Relaxed surfaces of Ho2AlGe2 (Immm)

Miller indices refer to the conventional cell with roughly a = 4.1 Å, b = 5.9 Å, c = 8.6 Å. A slab's termination, or an adsorbate's site, needn't be the most stable one. Unless it was free, the lattice is the bulk crystal's, which may come from another functional.

A (121) slab (6 Al, 12 Ge and 12 Ho atoms), relaxed in r2SCAN:
30
Lattice="5.6162 0 0 -0.4797 8.0246 0 0 0 27.8844" pbc="T T F"
Ho 4.018 5.065 7.874
Ge 4.116 2.086 8.008
Ge 1.18 5.902 8.156
Al -0.466 7.91 8.362
Ho 1.245 2.952 8.741
Ho 3.008 0.029 9.925
Ge 2.52 5.07 10.338
Al 4.167 2.973 10.489
Ge 0.215 0.929 10.676
Ho -0.26 5.943 10.991
Ho 1.516 3.057 12.331
Ge 1.55 0.053 12.621
Al 2.687 6.014 12.789
Ge 4.299 3.928 12.931
Ho 4.344 0.934 13.29
Ho 0.005 6.061 14.594
Ge 0.05 3.068 14.953
Al 1.662 0.981 15.096
Ge 2.799 6.943 15.263
Ho 2.833 3.938 15.553
Ho 4.609 1.053 16.894
Ge 4.134 6.067 17.208
Al 0.182 4.022 17.396
Ge 1.829 1.926 17.546
Ho 1.341 6.966 17.96
Ho 3.104 4.044 19.144
Al 4.335 7.11 19.523
Ge 3.169 1.093 19.728
Ge 0.233 4.909 19.876
Ho 0.331 1.93 20.01

A (011) slab (3 Al, 6 Ge and 6 Ho atoms), relaxed in r2SCAN:
15
Lattice="4.0671 0 0 2.0336 5.2351 0 0 0 27.9505" pbc="T T F"
Ge 4.067 2.677 7.647
Ho 2.034 4.848 7.761
Al 2.034 1.82 9.063
Ge 4.067 0.841 10.502
Ho 4.067 3.868 10.491
Ho 2.034 1.639 12.577
Ge 2.034 4.646 12.579
Al 4.067 3.71 13.975
Ho 4.067 0.547 15.373
Ge 2.034 2.775 15.371
Ge 2.034 1.345 17.448
Ho 4.067 3.553 17.459
Al 4.067 0.366 18.888
Ho 2.034 2.573 20.189
Ge 4.067 4.744 20.304

A (110) slab (10 Al, 20 Ge and 20 Ho atoms), relaxed in r2SCAN:
50
Lattice="5.6162 0 0 1.986 11.0555 0 0 0 32.1272" pbc="T T F"
Al 2.071 10.912 7.858
Ge 4.155 1.852 8.432
Ge 4.905 7.438 8.476
Ho 2.13 7.966 9.282
Ho 4.957 10.239 9.347
Ho 1.33 2.348 9.409
Ho 4.109 4.763 9.354
Ge 1.27 5.226 10.133
Ge 2.177 10.8 10.409
Al 5.217 7.228 11.019
Al 4.188 1.676 11.056
Ge 2.592 3.678 11.741
Ge 3.534 9.159 11.771
Ho 5.38 4.202 12.694
Ho 2.515 6.525 12.683
Ho 6.32 9.736 12.75
Ho 1.532 1.007 12.756
Ge 5.328 7.054 13.645
Ge 4.329 1.55 13.677
Al 2.698 3.513 14.382
Al 3.659 9.034 14.382
Ge 1.053 5.468 15.112
Ge 2.033 10.991 15.121
Ho 2.841 0.463 16.071
Ho 5.651 2.813 16.056
Ho 3.845 5.996 16.057
Ho 6.633 8.335 16.07
Ge 2.829 3.34 17.007
Ge 3.81 8.864 17.016
Al 1.203 5.297 17.746
Al 2.165 10.818 17.745
Ge 4.163 1.726 18.45
Ge 5.15 7.278 18.482
Ho 1.344 2.269 19.371
Ho 4.158 4.596 19.377
Ho 2.347 7.806 19.444
Ho 5.098 10.13 19.433
Ge 1.328 5.173 20.356
Ge 2.27 10.653 20.386
Al 4.305 1.6 21.071
Al 5.262 7.103 21.108
Ge 2.685 3.532 21.718
Ge 3.592 9.105 21.994
Ho 1.546 0.928 22.718
Ho 5.521 4.093 22.78
Ho 2.732 6.365 22.845
Ho 6.369 9.569 22.773
Ge 4.338 1.425 23.696
Ge 5.574 6.894 23.651
Al 2.791 3.42 24.269

A (010) slab (5 Al, 10 Ge and 10 Ho atoms), relaxed in r2SCAN:
25
Lattice="4.0671 0 0 0 8.6161 0 0 0 29.8116" pbc="T T F"
Ge 0 4.308 7.809
Ho 2.034 2.47 8.929
Ho 2.034 6.146 8.929
Al 0 0 9.15
Ge 0 4.308 10.296
Ge 2.034 0 10.674
Ho 0 1.83 11.975
Al 2.034 4.308 11.951
Ho 0 6.786 11.975
Ge 2.034 0 13.246
Ge 0 4.308 13.663
Al 0 0 14.906
Ho 2.034 2.486 14.906
Ho 2.034 6.13 14.906
Ge 0 4.308 16.148
Ge 2.034 0 16.565
Ho 0 1.83 17.837
Ho 0 6.786 17.837
Al 2.034 4.308 17.861
Ge 2.034 0 19.138
Ge 0 4.308 19.515
Al 0 0 20.661
Ho 2.034 2.47 20.882
Ho 2.034 6.146 20.882
Ge 0 4.308 22.003

A (112) slab (6 Al, 12 Ge and 12 Ho atoms), relaxed in r2SCAN:
30
Lattice="5.6162 0 0 -1.6779 7.0082 0 0 0 29.7268" pbc="T T F"
Ge 3.026 2.885 7.642
Ho 1.777 0.299 8.137
Al 2.902 5.304 8.352
Ho 0.291 3.587 8.487
Ge 4.56 0.981 8.671
Ge -1.062 5.592 10.297
Ho 3.138 2.929 10.702
Al 0.484 1.154 10.879
Ho 1.763 6.363 11.099
Ge 0.33 3.729 11.453
Ge 2.099 1.274 12.979
Ho -1.019 5.66 13.35
Al 1.95 3.849 13.542
Ho 4.921 2.045 13.729
Ge 1.797 6.421 14.113
Ge 3.58 3.978 15.614
Ho 2.134 1.347 15.998
Al 3.427 6.551 16.185
Ho 0.78 4.74 16.376
Ge 4.956 2.118 16.748
Ge -0.569 6.67 18.274
Ho 3.614 4.036 18.628
Al 0.955 2.238 18.848
Ho 3.917 0.463 19.025
Ge 0.823 4.807 19.43
Ge 2.495 2.411 21.056
Ho -0.53 6.813 21.24
Al 2.476 5.095 21.374
Ho -0.338 3.093 21.59
Ge 4.029 0.506 22.085
